Relaxed structures: R-3m Y2C(10-14) on P63/m Nb3Te4(10-10)

3 cells of Y2C(10-14) on 2 of Nb3Te4(10-10), with [20-2-1] along [0001]; the film is strained by −0.7% and −1.3% in the plane and +1.1% along its normal. The learned potential PET-MAD placed the film on the substrate, for up to three pairs of terminations. DFT then relaxed up to 6 Å on each side of the interface, with the rest of the substrate held and the rest of the film rigid, and the same atoms of each slab alone.

The interface (15 C, 24 Nb, 32 Te and 30 Y atoms), relaxed in r2SCAN+rVV10:
101
Lattice="7.2964 0 0 0 10.7519 0 0 0 43.2" pbc="T T F"
Te 2.739 1.991 6.973
Te 6.387 1.991 6.973
Te 0.913 5.29 7.289
Te 4.561 5.29 7.289
Te 0.913 9.3 7.476
Te 4.561 9.3 7.476
Nb 2.737 7.309 8.208
Nb 6.385 7.309 8.208
Nb 0.913 1.357 8.94
Nb 4.561 1.357 8.94
Nb 2.736 3.821 9.054
Nb 6.384 3.821 9.054
Nb 0.91 8.433 10.169
Nb 4.558 8.433 10.169
Te 2.737 10.644 10.608
Te 6.386 10.644 10.608
Te 2.734 6.372 10.766
Te 6.382 6.372 10.766
Te 0.913 3.154 11.055
Te 4.561 3.154 11.055
Nb 0.912 0.667 12.753
Nb 4.56 0.667 12.753
Te 0.912 8.653 13.095
Te 4.56 8.653 13.095
Te 2.736 2.099 14.297
Te 6.384 2.099 14.297
Nb 2.736 10.085 14.639
Nb 6.384 10.085 14.639
Te 2.736 7.535 16.233
Te 6.384 7.535 16.233
Te 0.912 0 16.8
Te 4.56 0 16.8
Te 0.912 4.258 16.834
Te 4.56 4.258 16.834
Nb 2.736 2.205 17.303
Nb 6.384 2.205 17.303
Nb 0.912 6.914 18.245
Nb 4.56 6.914 18.245
Nb 2.736 9.214 18.458
Nb 6.384 9.214 18.458
Nb 0.91 3.146 19.381
Nb 4.559 3.146 19.386
Te 2.735 1.113 19.87
Te 6.383 1.111 19.879
Te 2.733 5.354 19.867
Te 6.385 5.385 20.015
Te 0.944 8.623 20.46
Te 4.526 8.622 20.456
Nb 1.105 6.136 22.078
Nb 4.351 6.138 22.079
Te 0.933 3.227 22.468
Te 4.526 3.232 22.485
Te 6.371 7.648 23.331
Nb 6.378 4.881 23.677
Nb 2.731 4.857 23.832
Te 2.761 7.889 23.93
Y 0.593 10.079 25.346
Y 0.731 2.849 25.638
Y 4.664 2.87 25.805
C 6.361 4.648 25.792
Y 0.743 6.51 25.812
C 6.365 1.073 25.857
Y 4.717 6.492 25.892
Y 4.708 10.054 25.873
C 6.489 8.433 26.119
Y 6.29 1.064 28.225
C 4.584 2.872 28.344
Y 6.263 4.639 28.273
Y 2.882 1.098 28.443
Y 2.879 4.672 28.421
C 4.564 6.465 28.381
Y 6.258 8.269 28.383
C 4.527 10.051 28.359
Y 2.856 8.266 28.513
Y 4.525 2.885 30.836
Y 4.525 6.469 30.836
Y 4.525 10.053 30.836
C 2.832 1.086 30.956
C 2.832 4.67 30.956
C 2.832 8.254 30.956
Y 1.132 2.874 31.069
Y 1.132 6.458 31.069
Y 1.132 10.042 31.069
Y 2.808 1.085 33.457
Y 2.808 4.669 33.457
Y 2.808 8.253 33.457
Y 6.705 1.085 33.591
C 1.106 2.878 33.557
Y 6.705 4.669 33.591
C 1.106 6.463 33.557
Y 6.705 8.253 33.591
C 1.106 10.046 33.557
C 6.586 1.085 35.992
Y 1.003 2.874 35.998
C 6.586 4.668 35.992
Y 1.003 6.458 35.998
C 6.586 8.252 35.992
Y 1.003 10.043 35.998
Y 5.041 2.874 36.263
Y 5.041 6.458 36.263
Y 5.041 10.042 36.263

The strained slab of R-3m Y2C(10-14) alone (15 C and 30 Y atoms), relaxed in r2SCAN+rVV10:
45
Lattice="7.2964 0 0 0 10.7519 0 0 0 24" pbc="T T F"
Y 0.707 2.915 6.726
Y 0.707 6.499 6.726
Y 0.707 10.083 6.726
C 6.441 1.124 6.976
Y 4.733 2.917 6.958
C 6.441 4.708 6.976
Y 4.733 6.501 6.958
C 6.441 8.292 6.976
Y 4.733 10.085 6.958
Y 6.314 1.125 9.357
C 4.611 2.918 9.383
Y 6.314 4.71 9.357
C 4.611 6.502 9.383
Y 6.314 8.293 9.357
C 4.611 10.086 9.383
Y 2.891 1.126 9.501
Y 2.891 4.71 9.501
Y 2.891 8.294 9.501
Y 4.554 2.924 11.88
Y 4.554 6.508 11.88
Y 4.554 10.092 11.88
C 2.861 1.125 11.999
C 2.861 4.709 11.999
C 2.861 8.293 11.999
Y 1.161 2.913 12.112
Y 1.161 6.497 12.112
Y 1.161 10.081 12.112
Y 2.838 1.124 14.501
Y 2.838 4.708 14.501
Y 2.838 8.292 14.501
Y 6.734 1.124 14.634
C 1.135 2.917 14.601
Y 6.734 4.708 14.634
C 1.135 6.502 14.601
Y 6.734 8.292 14.634
C 1.135 10.085 14.601
C 6.615 1.123 17.036
Y 1.032 2.914 17.042
C 6.615 4.707 17.036
Y 1.032 6.497 17.042
C 6.615 8.291 17.036
Y 1.032 10.082 17.042
Y 5.07 2.913 17.306
Y 5.07 6.497 17.306
Y 5.07 10.081 17.306

The interface (15 C, 24 Nb, 32 Te and 30 Y atoms), relaxed in r2SCAN+rVV10:
101
Lattice="7.2964 0 0 0 10.7519 0 0 0 43.2" pbc="T T F"
Te 0.914 3.239 6.857
Te 4.562 3.239 6.857
Nb 0.912 5.915 6.853
Nb 4.561 5.915 6.853
Te 2.735 7.57 8.118
Te 6.383 7.57 8.118
Nb 2.739 4.706 8.491
Nb 6.387 4.706 8.491
Te 2.735 2.136 10.121
Te 6.383 2.136 10.121
Te 0.914 5.372 10.683
Te 4.562 5.372 10.683
Te 0.913 9.61 10.698
Te 4.561 9.61 10.698
Nb 2.735 7.571 11.181
Nb 6.383 7.571 11.181
Nb 0.912 1.538 12.129
Nb 4.56 1.538 12.129
Nb 2.736 3.838 12.341
Nb 6.384 3.838 12.341
Nb 0.912 8.547 13.284
Nb 4.56 8.547 13.284
Te 2.736 0 13.787
Te 6.384 0 13.787
Te 2.736 6.494 13.752
Te 6.384 6.494 13.752
Te 0.912 3.217 14.353
Te 4.56 3.217 14.353
Nb 0.912 0.667 15.948
Nb 4.56 0.667 15.948
Te 0.912 8.653 16.289
Te 4.56 8.653 16.289
Te 2.736 2.099 17.492
Te 6.384 2.099 17.492
Nb 2.736 10.085 17.833
Nb 6.384 10.085 17.833
Te 2.742 7.682 19.634
Te 6.394 7.677 19.659
Te 0.925 4.442 19.808
Te 4.556 4.448 19.806
Te 0.912 0.103 19.997
Te 4.567 0.062 20.083
Nb 2.734 2.355 20.382
Nb 6.393 2.384 20.367
Nb 4.547 6.948 21.599
Nb 0.944 7.03 21.614
Nb 2.554 9.378 21.821
Nb 6.584 9.377 21.84
Nb 0.971 3.394 22.323
Nb 4.522 3.385 22.323
Te 6.425 1.463 23.033
Te 2.722 1.425 23.108
Te 6.409 5.362 23.135
Te 2.731 5.373 23.249
Te 4.551 8.773 23.672
Te 0.947 8.661 24.065
Y 6.14 3.328 25.623
Y 6.196 10.605 25.671
Y 6.193 6.782 25.777
Y 2.923 3.323 25.893
C 4.553 8.704 25.921
Y 2.885 10.587 25.917
Y 2.886 6.792 25.989
C 4.605 1.511 26.106
C 4.616 5.107 26.164
Y 4.447 8.697 28.319
Y 4.447 1.521 28.425
C 2.753 10.456 28.426
Y 1.052 1.521 28.534
C 2.745 3.302 28.476
Y 4.444 5.088 28.466
C 2.757 6.913 28.457
Y 1.048 5.086 28.553
Y 1.054 8.681 28.565
Y 2.698 3.308 30.929
Y 2.698 6.892 30.929
Y 2.698 10.476 30.929
C 1.004 1.509 31.048
C 1.004 5.093 31.048
C 1.004 8.677 31.048
Y 6.601 3.297 31.161
Y 6.601 6.881 31.161
Y 6.601 10.465 31.161
Y 0.981 1.508 33.549
Y 0.981 5.092 33.549
Y 0.981 8.676 33.549
C 6.575 3.301 33.649
C 6.575 6.885 33.649
C 6.575 10.469 33.649
Y 4.878 1.508 33.683
Y 4.878 5.092 33.683
Y 4.878 8.676 33.683
C 4.758 1.507 36.085
Y 6.472 3.297 36.09
C 4.758 5.091 36.085
Y 6.472 6.881 36.09
C 4.758 8.675 36.085
Y 6.472 10.465 36.09
Y 3.214 3.297 36.355
Y 3.214 6.881 36.355
Y 3.214 10.465 36.355
